Relaxed point defects in CoIr2 (Immm)

Each is one defect in a periodic cell, named by the atoms that it adds and removes. Nearby atoms may have rearranged, and its site needn't be the most stable one. Unless it was free, the lattice is the bulk crystal's, which may come from another functional.

Tl in place of one Ir atom (Co19Ir37Tl, net moment 31.7 μB), relaxed in r2SCAN:
57
Lattice="-5.3606 0 7.9203 -6.7007 -5.5815 -3.9601 -1.3401 -9.3025 3.9601" pbc="T T T"
Ir -6.702 -9.278 -1.301
Tl -6.696 -5.579 -1.268
Co -8.035 -11.158 -0.009
Co -8.116 -7.49 0.045
Co -5.282 -7.491 0.045
Co -5.284 -3.673 0.038
Co -2.681 -3.723 -0.004
Ir -6.665 -12.957 1.261
Ir -9.378 -9.312 1.309
Ir -6.696 -9.302 1.305
Ir -4.01 -9.301 1.31
Ir -9.363 -5.579 1.305
Ir -4.032 -5.582 1.295
Ir -1.365 -1.922 1.266
Ir -6.699 -5.582 1.416
Ir -10.715 -7.443 2.642
Ir -2.671 -7.437 2.639
Ir -8.03 -11.183 2.657
Ir -5.346 -11.157 2.666
Ir -8.042 -7.458 2.664
Ir -5.35 -7.457 2.663
Ir -5.354 -3.705 2.659
Ir -2.684 -3.725 2.668
Co -9.454 -12.969 4.006
Co -9.373 -9.313 3.962
Co -6.696 -9.307 3.955
Co -3.986 -9.3 3.985
Co -9.393 -5.577 3.975
Co -6.703 -5.578 3.972
Co -4.031 -5.581 3.957
Co -4.011 -1.855 3.961
Ir -10.689 -7.505 5.225
Ir -2.704 -7.374 5.222
Ir -8.046 -11.165 5.256
Ir -5.359 -11.161 5.268
Ir -10.723 -11.149 5.27
Ir -8.037 -7.445 5.262
Ir -5.354 -7.439 5.265
Ir -8.033 -3.709 5.262
Ir -5.35 -3.712 5.259
Ir -12.062 -13.015 6.6
Ir -9.387 -13.006 6.625
Ir -9.365 -9.302 6.626
Ir -6.704 -9.3 6.612
Ir -4.08 -9.297 6.614
Ir -9.309 -5.58 6.606
Ir -6.687 -5.577 6.612
Ir -4.028 -5.579 6.624
Ir -6.688 -1.862 6.601
Co -8.03 -11.16 7.913
Co -10.717 -11.147 7.922
Co -8.036 -7.44 7.914
Co -5.362 -7.439 7.916
Co -5.354 -3.717 7.918
Ir -6.692 -9.301 9.229
Ir -6.699 -5.572 9.226
Co -6.691 -9.298 11.809
